Relaxed surfaces of KSr4Ti2Ta6Ru16Sn8 (I4mm)

Miller indices refer to the conventional cell with roughly a = 4.4 Å, c = 75.8 Å. A slab's termination, or an adsorbate's site, needn't be the most stable one. Unless it was free, the lattice is the bulk crystal's, which may come from another functional.

A (001) slab (1 K, 16 Ru, 8 Sn, 4 Sr, 6 Ta and 2 Ti atoms), relaxed in r2SCAN+rVV10 with the first 28 atoms held:
37
Lattice="4.4418 0 0 0 4.4418 0 0 0 50.2376" pbc="T T F"
Ru 2.221 0 13.556
Ru 0 2.221 13.556
Ti 2.221 2.221 14.849
Ta 0 0 14.949
Ru 2.221 0 16.537
Ru 0 2.221 16.537
Sn 0 0 18.125
Ta 2.221 2.221 18.115
Ru 2.221 0 19.67
Ru 0 2.221 19.67
Ta 0 0 21.38
Sn 2.221 2.221 21.357
Ru 2.221 0 22.797
Ru 0 2.221 22.797
Sn 0 0 24.452
Sr 2.221 2.221 25.286
Sr 0 0 28.219
Sn 2.221 2.221 29.073
Ru 2.221 0 30.779
Ru 0 2.221 30.779
Ti 0 0 32.055
Ta 2.221 2.221 32.156
Ru 2.221 0 33.759
Ru 0 2.221 33.759
Ta 0 0 35.319
Sn 2.221 2.221 35.338
Ru 2.221 0 36.895
Ru 0 2.221 36.895
K 0 0 7.818
Sr 2.221 2.221 11.031
Sn 0 0 11.869
Sn 0 0 38.573
Ta 2.221 2.221 38.59
Ru 2.221 0 40.018
Ru 0 2.221 40.018
Sn 2.221 2.221 41.66
Sr 0 0 42.51

A (101) slab (3 K, 48 Ru, 24 Sn, 12 Sr, 18 Ta and 6 Ti atoms), relaxed in r2SCAN+rVV10 with the first 37 atoms held:
111
Lattice="4.4418 0 0 -2.2209 38.0111 0 0 0 28.4807" pbc="T T F"
Sr 2.221 2.874 12.214
Ru 0 5.376 12.361
Ti 2.221 6.666 12.436
Ru 0 8.351 12.535
Ta 2.221 9.926 12.627
Ru 0 11.479 12.718
Sn 2.221 13.163 12.816
Ru 0 14.6 12.901
Sr 2.221 17.085 13.046
Sn 2.221 20.865 13.267
Ru 0 22.569 13.367
Ta 2.221 23.943 13.447
Ru 0 25.544 13.541
Sn 2.221 27.12 13.633
Ru 0 28.674 13.724
Ta 2.221 30.359 13.823
Ru 0 31.794 13.907
Sn 2.221 33.429 14.003
K 2.221 37.49 14.24
Sn 0 3.558 14.479
Ru 2.221 5.246 14.578
Ta 0 6.636 14.659
Ru 2.221 8.222 14.752
Sn 0 9.806 14.845
Ru 2.221 11.349 14.935
Ta 0 13.056 15.035
Ru 2.221 14.47 15.118
Sn 0 16.123 15.214
Sr 0 19.883 15.434
Ru 2.221 22.439 15.584
Ti 0 23.713 15.659
Ru 2.221 25.414 15.758
Ta 0 26.971 15.849
Ru 2.221 28.544 15.941
Sn 0 30.217 16.039
Ru 2.221 31.664 16.124
Sr 0 34.098 16.266
Sr 2.221 3.816 7.365
Ru 0 5.827 8.026
Ti 2.221 7.174 8.049
Sn 2.221 13.276 8.025
Sr 2.221 16.772 8.197
Ru 0 8.673 8.254
Ta 2.221 10.244 8.29
Ru 0 11.739 8.407
Ru 0 14.631 8.549
Sn 2.221 21.501 8.529
Sn 2.221 27.376 8.852
Ru 0 22.884 9.105
Ta 2.221 24.353 9.065
Sn 2.221 33.26 9.122
Ru 0 25.819 9.331
K 2.221 37.841 9.294
Ru 0 28.841 9.448
Ta 2.221 30.374 9.42
Ru 0 31.861 9.481
Sn 0 3.829 9.932
Ru 2.221 5.531 10.138
Ta 0 6.936 10.223
Ru 2.221 8.506 10.346
Sn 0 10.087 10.461
Ru 2.221 11.607 10.517
Ta 0 13.278 10.568
Ru 2.221 14.674 10.609
Sn 0 16.361 10.671
Sr 0 20.22 10.825
Ru 2.221 22.723 11.158
Ti 0 24.031 11.238
Ru 2.221 25.674 11.333
Ta 0 27.231 11.403
Ru 2.221 28.768 11.499
Sn 0 30.423 11.647
Ru 2.221 31.846 11.632
Sr 0 34.207 11.602
Sr 2.221 2.742 16.81
Ru 0 5.163 16.793
Ti 2.221 6.472 16.869
Ru 0 8.11 16.962
Ta 2.221 9.668 17.073
Ru 0 11.202 17.157
Sn 2.221 12.864 17.2
Ru 0 14.279 17.387
Sr 2.221 16.721 17.702
Sn 2.221 20.543 17.784
Ru 0 22.308 17.796
Ta 2.221 23.696 17.884
Ru 0 25.282 17.945
Sn 2.221 26.859 18.017
Ru 0 28.383 18.141
Ta 2.221 30.025 18.282
Ru 0 31.44 18.421
Sn 2.221 33.069 18.577
Ru 2.221 5.084 18.858
Ru 2.221 8.027 18.966
Ta 0 6.54 19.064
Ru 2.221 11.042 19.204
K 2.221 37.313 19.205
Sn 0 3.64 19.26
Ta 0 12.567 19.409
Ru 2.221 14.049 19.513
Sn 0 9.519 19.624
Ru 2.221 22.304 19.917
Sn 0 15.399 20.033
Ru 2.221 25.165 20.04
Ti 0 23.628 20.056
Sr 0 20.084 20.24
Ta 0 26.726 20.186
Ru 2.221 28.232 20.249
Ru 2.221 31.093 20.467
Sn 0 29.68 20.825
Sr 0 33.041 21.158

A (001) slab (1 K, 16 Ru, 8 Sn, 4 Sr, 6 Ta and 2 Ti atoms), relaxed in r2SCAN+rVV10 with the first 28 atoms held:
37
Lattice="4.4418 0 0 0 4.4418 0 0 0 50.2359" pbc="T T F"
Ru 2.221 0 13.267
Ru 0 2.221 13.267
Ta 0 0 14.845
Sn 2.221 2.221 14.854
Ru 2.221 0 16.4
Ru 0 2.221 16.4
Sn 0 0 18.087
Ta 2.221 2.221 18.11
Ru 2.221 0 19.527
Ru 0 2.221 19.527
Sn 2.221 2.221 21.182
Sr 0 0 22.016
Sr 2.221 2.221 24.948
Sn 0 0 25.802
Ru 2.221 0 27.509
Ru 0 2.221 27.509
Ti 2.221 2.221 28.785
Ta 0 0 28.886
Ru 2.221 0 30.489
Ru 0 2.221 30.489
Ta 2.221 2.221 32.048
Sn 0 0 32.068
Ru 2.221 0 33.624
Ru 0 2.221 33.624
Ta 0 0 35.312
Sn 2.221 2.221 35.301
Ru 2.221 0 36.75
Ru 0 2.221 36.75
Sr 0 0 7.732
Sn 2.221 2.221 8.593
Ru 2.221 0 10.289
Ru 0 2.221 10.289
Ti 0 0 11.573
Ta 2.221 2.221 11.675
Sn 0 0 38.384
Sr 2.221 2.221 39.204
K 0 0 42.42

A (101) slab (3 K, 48 Ru, 24 Sn, 12 Sr, 18 Ta and 6 Ti atoms), relaxed in r2SCAN+rVV10 with the first 39 atoms held:
111
Lattice="4.4418 0 0 -2.2209 38.0111 0 0 0 28.624" pbc="T T F"
K 2.221 37.75 11.976
Sn 0 3.817 12.214
Ru 2.221 5.505 12.313
Ta 0 6.895 12.394
Ru 2.221 8.481 12.487
Sn 0 10.066 12.58
Ru 2.221 11.609 12.67
Ta 0 13.315 12.77
Ru 2.221 14.73 12.853
Sn 0 16.383 12.95
Sr 0 20.142 13.17
Ru 2.221 22.699 13.319
Ti 0 23.972 13.394
Ru 2.221 25.674 13.493
Ta 0 27.23 13.585
Ru 2.221 28.804 13.677
Sn 0 30.477 13.775
Ru 2.221 31.924 13.859
Sr 0 34.357 14.002
Sr 2.221 2.874 14.384
Ru 0 5.376 14.53
Ti 2.221 6.666 14.606
Ru 0 8.351 14.704
Ta 2.221 9.926 14.797
Ru 0 11.479 14.887
Sn 2.221 13.163 14.986
Ru 0 14.6 15.07
Sr 2.221 17.085 15.216
Sn 2.221 20.865 15.437
Ru 0 22.569 15.536
Ta 2.221 23.943 15.617
Ru 0 25.544 15.711
Sn 2.221 27.12 15.803
Ru 0 28.674 15.894
Ta 2.221 30.359 15.992
Ru 0 31.794 16.076
Sn 2.221 33.429 16.172
K 2.221 37.49 16.41
Sn 0 3.558 16.648
Sn 0 4.565 7.412
Sn 0 10.379 7.793
Ru 2.221 5.904 8.02
Ta 0 7.374 8.009
Sn 0 16.252 8.086
Ru 2.221 8.822 8.277
Ru 2.221 11.827 8.4
Ta 0 13.367 8.372
Ru 2.221 14.849 8.445
Sr 0 20.902 8.42
Ru 2.221 23.072 9.001
Ti 0 24.405 9.016
Sn 0 30.513 8.966
Sr 0 33.903 9.057
Ru 2.221 25.929 9.212
Ta 0 27.5 9.25
Ru 2.221 29.001 9.361
Ru 2.221 31.876 9.488
Sr 2.221 3.363 9.75
Ru 0 5.701 10.098
Ti 2.221 7.01 10.179
Ru 0 8.647 10.281
Ta 2.221 10.207 10.356
Ru 0 11.736 10.45
Sn 2.221 13.391 10.598
Ru 0 14.817 10.58
Sr 2.221 17.28 10.557
Sn 2.221 21.074 10.913
Ru 0 22.827 11.107
Ta 2.221 24.217 11.181
Ru 0 25.799 11.305
Sn 2.221 27.375 11.418
Ru 0 28.901 11.474
Ta 2.221 30.555 11.527
Ru 0 31.967 11.555
Sn 2.221 33.623 11.601
Ru 2.221 5.274 16.731
Ta 0 6.674 16.836
Ru 2.221 8.247 16.901
Sn 0 9.826 16.969
Ru 2.221 11.344 17.09
Ta 0 13.008 17.233
Ru 2.221 14.4 17.356
Sn 0 16.083 17.492
Ru 2.221 22.461 17.748
Sr 0 19.936 17.786
Ti 0 23.769 17.82
Ru 2.221 25.413 17.919
Ta 0 26.967 18.03
Ru 2.221 28.503 18.115
Sn 0 30.161 18.16
Ru 2.221 31.571 18.347
Sr 0 33.891 18.632
Ru 0 5.272 18.844
Ti 2.221 6.616 19.013
Ru 0 8.148 18.995
Sr 2.221 3.092 19.146
Ta 2.221 9.718 19.139
Ru 0 11.22 19.201
Ru 0 14.11 19.397
Sn 2.221 12.702 19.756
Ru 0 22.379 19.805
Ru 0 25.319 19.924
Sr 2.221 16.197 19.998
Ta 2.221 23.833 20.016
Sn 2.221 20.939 20.215
Ru 0 28.331 20.161
Ta 2.221 29.851 20.371
Ru 0 31.328 20.481
Sn 2.221 26.809 20.581
Sn 2.221 32.679 21.001
K 2.22 36.246 21.698

A (100) slab (5 K, 80 Ru, 40 Sn, 20 Sr, 30 Ta and 10 Ti atoms), relaxed in r2SCAN+rVV10 with the first 37 atoms held:
185
Lattice="4.4418 0 0 0 75.8923 0 0 0 24.4437" pbc="T T F"
K 0 -0.002 12.222
Sn 0 4.084 12.222
Ru 2.221 5.775 12.222
Ta 0 7.167 12.222
Ru 2.221 8.756 12.222
Sn 0 10.343 12.222
Ru 2.221 11.889 12.222
Ta 0 13.598 12.222
Ru 2.221 15.015 12.222
Sn 0 16.671 12.222
Sr 0 20.437 12.222
Ru 2.221 22.997 12.222
Ti 0 24.273 12.222
Ru 2.221 25.978 12.222
Ta 0 27.537 12.222
Ru 2.221 29.113 12.222
Sn 0 30.789 12.222
Ru 2.221 32.239 12.222
Sr 0 34.676 12.222
Sr 0 41.215 12.222
Ru 2.221 43.721 12.222
Ti 0 45.013 12.222
Ru 2.221 46.702 12.222
Ta 0 48.28 12.222
Ru 2.221 49.835 12.222
Sn 0 51.521 12.222
Ru 2.221 52.961 12.222
Sr 0 55.451 12.222
Sn 0 59.237 12.222
Ru 2.221 60.944 12.222
Ta 0 62.32 12.222
Ru 2.221 63.924 12.222
Sn 0 65.503 12.222
Ru 2.221 67.059 12.222
Ta 0 68.747 12.222
Ru 2.221 70.185 12.222
Sn 0 71.823 12.222
K 0 0.623 7.084
Sr 0 33.937 7.311
Sn 0 71.333 7.339
Sn 0 10.338 7.434
Sn 0 16.226 7.367
Sr 0 20.923 7.43
Sn 0 30.547 7.427
Sr 0 41.836 7.358
Sn 0 51.355 7.441
Sr 0 54.858 7.407
Sn 0 59.594 7.447
Sn 0 65.469 7.433
Sn 0 4.449 7.45
Ta 0 7.334 7.819
Ta 0 13.363 7.828
Ru 2.221 14.852 7.81
Ti 0 24.448 7.827
Ti 0 45.251 7.816
Ta 0 62.469 7.825
Ta 0 68.486 7.828
Ru 2.221 69.976 7.795
Ru 2.221 5.872 7.939
Ru 2.221 11.834 7.945
Ru 2.221 23.108 7.895
Ru 2.221 25.982 7.931
Ta 0 27.556 7.88
Ru 2.221 29.06 7.907
Ru 2.221 31.938 7.874
Ru 2.221 43.899 7.883
Ru 2.221 46.764 7.93
Ta 0 48.342 7.876
Ru 2.221 49.841 7.906
Ru 2.221 52.738 7.889
Ru 2.221 61.005 7.947
Ru 2.221 66.966 7.945
Ru 2.221 8.811 8.003
Ru 2.221 63.945 8.007
K 2.221 37.96 9.59
Sr 2.221 17.415 9.773
Sr 2.221 58.446 9.819
Sr 2.221 72.471 9.759
Sr 2.221 3.414 9.856
Sn 2.221 21.232 9.917
Ru 0 32.152 9.928
Sn 2.221 33.808 9.88
Sn 2.221 42.015 9.906
Ru 0 52.902 9.939
Sn 2.221 54.595 9.901
Ru 0 70.105 9.948
Ru 0 5.817 9.993
Ti 2.221 7.13 10.015
Ru 0 8.772 10.008
Ta 2.221 10.332 9.992
Ru 0 11.874 9.997
Sn 2.221 13.533 10.049
Ru 0 14.961 9.95
Ru 0 22.993 10.006
Ta 2.221 24.386 10.002
Ru 0 25.97 10.025
Ru 0 29.083 10.019
Ta 2.221 30.738 9.986
Ru 0 43.745 10
Ta 2.221 45.148 10.002
Ru 0 46.724 10.023
Ru 0 49.834 10.017
Ta 2.221 51.507 9.983
Ru 0 60.96 10
Ti 2.221 62.271 10.018
Ru 0 63.919 10.012
Ta 2.221 65.477 9.994
Ru 0 67.021 9.997
Sn 2.221 68.681 10.048
Sn 2.221 27.552 10.052
Sn 2.221 48.309 10.051
Ti 2.221 7.13 14.429
Ru 0 8.772 14.436
Ru 0 11.874 14.446
Sn 2.221 13.533 14.395
Ru 0 22.993 14.438
Ta 2.221 24.386 14.441
Ru 0 25.97 14.419
Sn 2.221 27.552 14.391
Ru 0 29.083 14.425
Ru 0 43.745 14.443
Ta 2.221 45.148 14.441
Ru 0 46.724 14.42
Sn 2.221 48.309 14.393
Ru 0 49.834 14.426
Ru 0 60.96 14.444
Ti 2.221 62.271 14.426
Ru 0 63.919 14.431
Ta 2.221 65.477 14.45
Ru 0 67.021 14.447
Sn 2.221 68.681 14.396
Ru 0 5.817 14.45
Ta 2.221 10.332 14.451
Ru 0 14.961 14.493
Sn 2.221 21.232 14.527
Ta 2.221 30.738 14.457
Ru 0 32.152 14.516
Sn 2.221 42.015 14.538
Ta 2.221 51.507 14.46
Ru 0 52.902 14.505
Sn 2.221 54.595 14.542
Ru 0 70.105 14.496
Sr 2.221 3.414 14.588
Sn 2.221 33.808 14.564
Sr 2.221 58.446 14.625
Sr 2.221 17.415 14.671
Sr 2.221 72.471 14.685
K 2.221 37.96 14.853
Ru 2.221 8.811 16.44
Ru 2.221 63.945 16.437
Ru 2.221 5.872 16.505
Ru 2.221 11.834 16.499
Ru 2.221 23.108 16.549
Ru 2.221 25.982 16.512
Ru 2.221 29.06 16.537
Ru 2.221 46.764 16.514
Ru 2.221 49.841 16.537
Ru 2.221 61.005 16.497
Ru 2.221 66.966 16.499
Ta 0 7.334 16.625
Ta 0 13.363 16.616
Ru 2.221 14.852 16.634
Ti 0 24.448 16.617
Ta 0 27.556 16.563
Ru 2.221 31.938 16.569
Ru 2.221 43.899 16.561
Ti 0 45.251 16.628
Ta 0 48.342 16.568
Ru 2.221 52.738 16.555
Ta 0 62.469 16.619
Ta 0 68.486 16.616
Ru 2.221 69.976 16.649
Sn 0 4.449 16.993
Sn 0 10.338 17.01
Sr 0 20.923 17.014
Sn 0 30.547 17.016
Sn 0 51.355 17.002
Sr 0 54.858 17.037
Sn 0 59.594 16.997
Sn 0 65.469 17.01
Sn 0 16.226 17.076
Sr 0 33.937 17.132
Sr 0 41.836 17.086
Sn 0 71.333 17.105
K 0 0.623 17.36

A (102) slab (5 K, 80 Ru, 40 Sn, 20 Sr, 30 Ta and 10 Ti atoms), relaxed in r2SCAN+rVV10 with the first 70 atoms held:
185
Lattice="4.4418 0 0 0 76.4105 0 0 0 26.4189" pbc="T T F"
Ru 2.221 11.292 11.198
Ta 2.221 30.333 11.191
Ru 2.221 49.497 11.198
Sn 2.221 68.527 11.189
Ta 0 12.99 11.397
Ru 0 31.762 11.358
Sn 0 51.172 11.394
Ru 0 69.967 11.358
Sn 2.221 33.388 11.548
Ru 2.221 14.397 11.561
Ru 2.221 52.602 11.561
Sr 2.221 72.388 11.641
Sn 0 16.041 11.754
Sr 0 55.075 11.851
K 2.221 37.429 12.021
Sr 0 19.782 12.192
Sn 0 58.835 12.291
Sr 2.221 2.472 12.402
Ru 2.221 22.325 12.489
Sn 2.221 41.487 12.496
Ru 2.221 60.53 12.489
Ti 0 23.592 12.638
Ta 0 61.898 12.649
Ru 0 4.961 12.693
Ru 0 43.166 12.693
Ti 2.221 6.245 12.843
Ru 2.221 25.285 12.836
Ru 2.221 63.49 12.836
Ta 2.221 44.549 12.855
Ru 0 7.922 13.039
Ta 0 26.834 13.017
Ru 0 46.127 13.039
Sn 0 65.059 13.019
Ta 2.221 9.489 13.223
Ru 2.221 28.399 13.2
Sn 2.221 47.703 13.224
Ru 2.221 66.604 13.2
Ru 0 11.034 13.404
Sn 0 30.064 13.395
Ru 0 49.239 13.404
Ta 0 68.28 13.397
Sn 2.221 12.708 13.6
Ru 2.221 31.504 13.564
Ta 2.221 50.937 13.602
Ru 2.221 69.709 13.564
Ru 0 14.139 13.767
Sr 0 33.924 13.847
Ru 0 52.344 13.767
Sn 0 71.336 13.754
Sn 2.221 53.988 13.96
Sr 2.221 16.611 14.057
K 0 75.376 14.227
Sr 2.221 57.729 14.398
Sn 2.221 20.372 14.497
Sr 0 40.419 14.607
Sn 0 3.023 14.702
Ru 0 22.067 14.695
Ru 0 60.272 14.695
Ti 2.221 61.539 14.844
Ru 2.221 4.703 14.899
Ta 2.221 23.434 14.855
Ru 2.221 42.908 14.899
Ru 0 25.027 15.042
Ti 0 44.192 15.049
Ru 0 63.232 15.042
Ta 0 6.086 15.061
Ru 2.221 7.663 15.245
Sn 2.221 26.595 15.225
Ru 2.221 45.869 15.245
Ta 2.221 64.781 15.223
Sr 0 20.987 7.463
Sn 0 59.902 7.545
Sr 2.221 3.705 7.62
Sn 2.221 42.55 7.735
Ru 2.221 23.006 8.203
Ru 2.221 61.193 8.232
Ti 0 24.354 8.293
Ta 0 62.664 8.313
Sn 0 65.687 8.266
Ru 0 5.673 8.396
Ru 0 43.847 8.427
Ti 2.221 7.025 8.489
Ta 2.221 45.315 8.509
Sn 2.221 48.337 8.468
Ru 2.221 25.852 8.581
Ta 0 27.424 8.715
Sn 0 30.469 8.667
Ru 2.221 64.095 8.652
Ru 0 8.51 8.781
Ta 2.221 10.088 8.903
Sn 2.221 13.157 8.887
Ru 2.221 28.913 8.929
Ru 0 46.745 8.855
Ru 2.221 67.101 8.944
Sr 0 33.864 9.018
Ta 0 68.656 9.025
Sn 0 71.588 9.025
Ru 0 11.577 9.127
Ru 0 49.749 9.149
Ta 2.221 51.308 9.234
Sn 2.221 54.245 9.233
Ru 2.221 70.159 9.196
Sr 2.221 16.756 9.326
Ru 2.221 31.806 9.283
K 0 75.894 9.331
Ru 0 52.81 9.405
Ru 0 14.484 9.504
Sr 2.221 58.406 9.75
Sn 2.221 20.882 9.984
Sr 0 41.194 9.999
Sn 0 3.569 10.183
Ru 0 22.607 10.286
Ru 0 60.842 10.277
Ta 2.221 24.003 10.447
Ru 2.221 5.256 10.485
Ru 2.221 43.5 10.481
Ti 2.221 62.143 10.46
Ta 0 6.656 10.649
Ru 0 63.786 10.644
Ru 0 25.565 10.653
Ti 0 44.803 10.658
Ru 2.221 46.431 10.847
Ta 2.221 65.341 10.81
Ru 2.221 8.212 10.855
Sn 2.221 27.139 10.87
Ru 0 28.663 11.022
Ta 0 47.988 11.014
Ru 0 66.877 10.989
Sn 0 9.786 11.068
Sn 0 9.237 15.381
Ru 0 28.11 15.397
Ta 0 47.396 15.432
Ru 0 66.305 15.408
Sn 2.221 67.953 15.548
Ru 2.221 10.754 15.592
Ta 2.221 29.739 15.619
Ru 2.221 48.938 15.609
Sn 0 50.595 15.748
Ta 0 12.395 15.821
Ru 0 31.144 15.84
Ru 0 69.346 15.819
Ru 2.221 13.787 16.04
Ru 2.221 51.999 16.034
Sn 2.221 32.761 16.084
Sr 2.221 71.641 16.24
Sn 0 15.439 16.29
Sr 0 54.385 16.538
Ru 2.221 60.035 16.719
Ru 2.221 21.913 16.785
Sr 0 19.585 16.898
Ru 0 42.674 16.924
Ru 0 4.578 16.998
Ti 0 23.237 17.033
K 2.221 37.06 16.976
Sn 0 58.553 16.97
Ta 0 61.491 17.027
Ru 2.221 62.989 17.02
Ru 2.221 24.77 17.12
Sr 2.221 2.392 17.177
Ti 2.221 5.912 17.243
Sn 2.221 41.195 17.178
Ta 2.221 44.124 17.233
Ru 0 45.62 17.226
Ru 0 7.437 17.312
Ta 0 26.334 17.356
Ru 2.221 65.996 17.438
Ta 2.221 8.995 17.546
Ru 2.221 27.843 17.509
Ru 0 48.62 17.642
Ru 0 10.491 17.689
Ta 0 67.497 17.74
Sn 0 64.44 17.761
Ru 2.221 30.685 17.86
Ta 2.221 50.101 17.926
Ru 2.221 68.969 17.938
Sn 2.221 47.064 17.974
Ru 0 13.343 18.056
Sn 0 29.256 18.148
Ru 0 51.581 18.146
Sn 2.221 11.914 18.338
Sn 0 70.283 18.54
Sr 0 32.596 18.656
Sr 2.221 15.279 18.834
Sn 2.221 52.835 18.78
K 0 73.796 19.442

A (103) slab (3 K, 48 Ru, 24 Sn, 12 Sr, 18 Ta and 6 Ti atoms), relaxed in r2SCAN+rVV10 with the first 65 atoms held:
111
Lattice="4.4418 0 0 -2.2209 38.5267 0 0 0 31.6495" pbc="T T F"
Ru 2.221 28.674 12.108
Sn 0 3.254 12.155
Sr 2.221 16.857 12.288
Ru 2.221 4.92 12.447
Sn 0 30.325 12.398
Ru 2.221 31.753 12.649
Ta 0 6.291 12.688
Sn 2.221 20.586 12.943
Ru 2.221 7.856 12.963
Sr 0 34.153 13.071
Sn 0 9.419 13.237
Ru 0 22.267 13.238
Ru 2.221 10.941 13.505
Ta 2.221 23.623 13.476
Ta 0 12.625 13.8
Ru 0 25.202 13.754
Ru 2.221 14.021 14.045
Sn 2.221 26.757 14.027
Sr 2.221 2.067 14.201
Sn 0 15.651 14.332
Ru 0 28.29 14.296
Ru 0 4.535 14.635
Ta 2.221 29.952 14.588
Ru 0 31.369 14.836
Ti 2.221 5.808 14.858
Sr 0 19.361 14.983
Sn 2.221 32.982 15.12
Ru 0 7.471 15.15
Ta 2.221 9.025 15.423
Ru 2.221 21.883 15.426
Ti 0 23.139 15.646
Ru 0 10.557 15.692
K 2.221 36.989 15.823
Ru 2.221 24.818 15.941
Sn 2.221 12.218 15.984
Ru 0 13.637 16.233
Ta 0 26.354 16.211
Sn 0 2.486 16.53
Ru 2.221 27.906 16.483
Sr 2.221 16.089 16.663
Ru 2.221 4.151 16.822
Sn 0 29.557 16.773
Ru 2.221 30.985 17.024
Ta 0 5.523 17.063
Ru 2.221 7.087 17.338
Sn 2.221 19.818 17.318
Sr 0 33.385 17.445
Sn 0 8.651 17.612
Ru 0 21.499 17.613
Ru 2.221 10.173 17.88
Ta 2.221 22.855 17.851
Ru 0 24.434 18.129
Ta 0 11.857 18.175
Ru 2.221 13.253 18.42
Sn 2.221 25.989 18.402
Sr 2.221 1.299 18.576
Sn 0 14.883 18.707
Ru 0 27.522 18.671
Ru 0 3.767 19.01
Ta 2.221 29.184 18.963
Ti 2.221 5.04 19.233
Ru 0 30.601 19.211
Sr 0 18.593 19.358
Ru 0 6.703 19.525
Sn 2.221 32.214 19.495
Sn 0 4.587 7.457
Ru 2.221 5.841 8.225
Ta 0 7.302 8.387
Sn 0 10.319 8.525
Ru 2.221 8.708 8.821
Ru 2.221 11.686 9.294
Ta 0 13.235 9.454
Sr 2.221 3.13 9.638
Sn 0 16.152 9.614
Ru 2.221 14.7 9.735
Ru 0 5.384 10.268
Sr 0 20.631 10.42
Ti 2.221 6.677 10.499
Ru 0 8.288 10.791
Ta 2.221 9.834 11.042
Ru 2.221 22.759 11.19
Ru 0 11.339 11.316
Ti 0 24.103 11.341
K 2.221 37.982 11.341
Sn 2.221 12.958 11.658
Ru 2.221 25.597 11.69
Ru 0 14.38 11.825
Ta 0 27.172 11.91
Ta 2.221 8.276 19.727
Ru 2.221 21.122 19.775
Ru 0 9.8 19.953
Ti 0 22.411 20.012
Ru 2.221 24.027 20.3
K 2.221 35.998 20.323
Ru 0 12.698 20.422
Sn 2.221 11.236 20.623
Ta 0 25.552 20.595
Ru 2.221 27.073 20.853
Sn 0 28.718 21.094
Sr 2.221 14.734 21.225
Ru 2.221 30.09 21.444
Ru 0 20.76 21.776
Sn 2.221 19.265 21.96
Sr 0 32.276 22.066
Ta 2.221 22.173 22.19
Ru 0 23.674 22.273
Ru 0 26.636 22.866
Sn 2.221 25.065 23.106
Ta 2.221 28.097 23.244
Ru 0 29.554 23.551
Sn 2.221 30.769 24.277

A (116) slab (4 K, 64 Ru, 32 Sn, 16 Sr, 24 Ta and 8 Ti atoms), relaxed in r2SCAN+rVV10 with the first 56 atoms held:
148
Lattice="6.2817 0 0 0 39.0985 0 0 0 27.6041" pbc="T T F"
Sn 0 14.666 11.649
Ru 1.57 21.184 11.649
Ru 4.711 21.184 11.649
Sn 3.141 1.693 11.664
Sr 3.141 15.475 11.85
Ru 1.57 9.646 12.021
Ru 4.711 9.646 12.021
Ta 0 29.136 12.006
Sn 3.141 29.125 12.003
Ti 0 4.588 12.383
Ta 3.141 4.685 12.407
Ru 1.57 24.077 12.368
Ru 4.711 24.077 12.368
Sr 0 18.321 12.557
Sn 0 32.121 12.747
Ru 1.57 12.68 12.774
Ru 4.711 12.68 12.774
Sn 3.141 19.15 12.762
Sr 3.141 32.897 12.94
Ru 1.57 27.119 13.123
Ru 4.711 27.119 13.123
Ta 0 7.758 13.17
Sn 3.141 7.767 13.172
Ti 0 22.044 13.481
Ta 3.141 22.142 13.505
Ru 1.57 2.955 13.595
Ru 4.711 2.955 13.595
K 0 36.069 13.727
Ru 1.57 30.153 13.877
Ru 4.711 30.153 13.877
Sn 0 10.904 13.951
Ta 3.141 10.927 13.957
Ru 1.57 5.848 14.314
Ru 4.711 5.848 14.314
Ta 0 25.212 14.268
Sn 3.141 25.231 14.272
Sr 3.141 0.145 14.516
Sn 0 0.936 14.712
Sn 3.141 13.909 14.697
Ru 1.57 20.427 14.698
Ru 4.711 20.427 14.698
Sr 0 14.718 14.898
Ru 1.57 8.889 15.069
Ru 4.711 8.889 15.069
Sn 0 28.368 15.051
Ta 3.141 28.379 15.054
Ti 3.141 3.831 15.431
Ru 1.57 23.32 15.416
Ru 4.711 23.32 15.416
Ta 0 3.928 15.455
Sr 3.141 17.564 15.605
Ru 1.57 11.923 15.822
Ru 4.711 11.923 15.822
Sn 0 18.393 15.811
Sn 3.141 31.364 15.795
Sr 0 32.14 15.988
Sn 0 12.285 7.691
Ta 3.141 12.29 8.013
Sn 3.141 26.673 7.969
Ru 1.663 31.502 7.964
Ru 4.619 31.502 7.964
Sr 3.141 2.022 8.316
Ta 0 26.604 8.399
Ru 1.689 7.177 8.51
Ru 4.593 7.177 8.51
Sn 0 2.657 8.565
Sn 3.141 15.376 8.584
Sr 0 16.094 8.559
Ru 1.705 22.116 8.829
Ru 4.577 22.116 8.829
Sn 0 29.709 8.807
Ta 3.141 29.846 8.911
Ru 1.628 10.532 9.053
Ru 4.654 10.532 9.053
Ta 0 5.512 9.358
Ti 3.141 5.476 9.436
Sr 3.141 19.237 9.388
Ru 1.579 24.899 9.38
Ru 4.703 24.899 9.38
Ru 1.575 13.464 9.644
Ru 4.706 13.464 9.644
Sn 0 20.045 9.592
Sn 3.141 32.888 9.676
Sr 0 33.445 9.653
Sn 0 8.586 10.018
Ta 3.141 8.566 10.095
Ru 1.569 27.838 10.074
Ru 4.712 27.838 10.074
K 3.141 36.794 10.219
Ta 0 22.955 10.387
Ti 3.141 22.886 10.522
Ru 1.549 3.698 10.552
Ru 4.733 3.698 10.552
Ru 1.548 30.862 10.786
Ru 4.734 30.862 10.786
Ta 0 11.659 10.857
Sn 3.141 11.673 10.951
Ta 3.141 25.981 11.173
Ru 1.539 6.585 11.308
Ru 4.743 6.585 11.308
Sn 0 25.976 11.278
Sr 0 0.926 11.404
Sn 0 7.023 16.166
Ru 1.558 26.388 16.17
Ru 4.724 26.388 16.17
Ta 3.141 7.008 16.262
Ta 0 21.428 16.5
Ti 3.141 21.353 16.512
Ru 1.586 2.217 16.623
Ru 4.696 2.217 16.623
Ta 0 10.093 17.02
Sn 3.141 10.098 16.981
Ru 1.562 29.362 16.96
Ru 4.72 29.362 16.96
Ta 3.141 24.485 17.332
K 3.141 35.355 17.287
Ru 1.581 5.137 17.351
Ru 4.701 5.137 17.351
Sn 0 24.4 17.385
Sr 0 38.67 17.749
Sn 0 13.078 17.797
Ru 1.59 19.631 17.768
Ru 4.692 19.631 17.768
Sn 3.141 0.242 17.851
Ru 1.567 8.073 18.09
Ru 4.714 8.073 18.09
Sr 3.141 13.66 18.133
Ta 0 27.411 18.084
Sn 3.141 27.69 18.275
Ti 0 3.203 18.435
Ru 1.618 22.453 18.412
Ru 4.663 22.453 18.412
Ta 3.141 3.268 18.59
Ru 1.453 10.978 18.734
Ru 4.828 10.978 18.734
Sr 0 16.88 18.782
Sn 0 30.37 18.91
Ta 0 6.385 19.041
Sn 3.141 17.77 18.985
Ru 1.655 25.631 18.984
Ru 4.627 25.631 18.984
Sr 3.141 31.055 19.13
Ti 0 20.781 19.33
Ru 1.487 1.71 19.446
Ru 4.795 1.71 19.446
Sn 3.141 6.304 19.489
Ta 3.141 20.833 19.46
K 0 33.757 20.444
